Relaxed surfaces of WIr (Pmma)

Miller indices refer to the conventional cell with roughly a = 4.5 Å, b = 2.8 Å, c = 4.8 Å. A slab's termination, or an adsorbate's site, needn't be the most stable one. Unless it was free, the lattice is the bulk crystal's, which may come from another functional.

A (001) slab (6 Ir and 6 W atoms), relaxed in r2SCAN:
12
Lattice="2.7659 0 0 0 4.4565 0 0 0 27.5129" pbc="T T F"
Ir 0 1.114 7.454
W 1.383 3.342 8.106
W 1.383 1.114 9.756
Ir 0 3.342 10.467
Ir 0 1.114 12.184
W 1.383 3.342 12.933
W 1.383 1.114 14.58
Ir 0 3.342 15.329
Ir 0 1.114 17.046
W 1.383 3.342 17.757
W 1.383 1.114 19.407
Ir 0 3.342 20.059

A (100) slab (8 Ir and 8 W atoms), relaxed in r2SCAN:
16
Lattice="2.7659 0 0 0 4.8266 0 0 0 30.3376" pbc="T T F"
Ir 0 1.575 7.413
W 1.383 4.027 7.492
W 1.383 0.848 9.547
Ir 0 3.289 9.602
Ir 0 1.566 11.807
W 1.383 4.006 11.87
W 1.383 0.838 14.03
Ir 0 3.265 14.063
Ir 0 1.562 16.274
W 1.383 3.989 16.308
W 1.383 0.821 18.467
Ir 0 3.261 18.531
Ir 0 1.537 20.735
W 1.383 3.978 20.79
W 1.383 0.8 22.846
Ir 0 3.251 22.924

A (011) slab (14 Ir and 14 W atoms), relaxed in r2SCAN:
28
Lattice="4.4565 0 0 0 5.563 0 0 0 29.9876" pbc="T T F"
Ir 1.114 2.696 7.487
W 1.114 5.456 7.545
Ir 3.342 4.301 8.16
W 3.342 1.493 8.274
Ir 1.114 1.306 9.795
W 1.114 4.147 9.773
Ir 3.342 2.802 10.599
W 3.342 5.56 10.588
W 1.114 2.763 12.212
Ir 1.114 5.542 12.175
Ir 3.342 1.46 13.01
W 3.342 4.235 13.02
W 1.114 1.411 14.583
Ir 1.114 4.167 14.58
Ir 3.342 0.083 15.407
W 3.342 2.839 15.405
W 1.114 0.015 16.967
Ir 1.114 2.79 16.977
W 3.342 1.487 17.776
Ir 3.342 4.271 17.813
Ir 1.114 1.448 19.389
W 1.114 4.253 19.4
W 3.342 0.103 20.215
Ir 3.342 2.944 20.192
W 1.114 2.757 21.714
Ir 1.114 5.512 21.827
W 3.342 4.357 22.442
Ir 3.342 1.553 22.5

A (111) slab (14 Ir and 14 W atoms), relaxed in r2SCAN:
28
Lattice="5.245 0 0 1.4586 5.3684 0 0 0 27.7453" pbc="T T F"
Ir 2.078 5.317 7.431
W 1.197 2.469 7.494
W 3.31 0.448 7.745
Ir 3.806 3.239 7.736
W 4.985 1.512 9.495
Ir 5.755 4.188 9.477
Ir 2.369 2.154 9.767
W 3.141 4.904 9.795
W 3.568 0.488 11.621
Ir 4.294 3.183 11.593
Ir 0.948 1.146 11.921
W 1.676 3.84 11.933
Ir 2.842 2.162 13.711
W 3.562 4.82 13.712
Ir 4.731 0.12 14.035
W 5.469 2.83 14.033
Ir 1.38 1.136 15.824
W 2.11 3.81 15.812
W 4.005 1.794 16.124
Ir 4.737 4.467 16.152
Ir 5.204 0.128 17.978
W 5.89 2.746 17.95
W 2.587 0.77 18.25
Ir 3.277 3.463 18.269
W 4.263 1.834 20
Ir 5.226 4.411 20.01
Ir 1.709 2.333 20.314
W 2.59 5.182 20.251
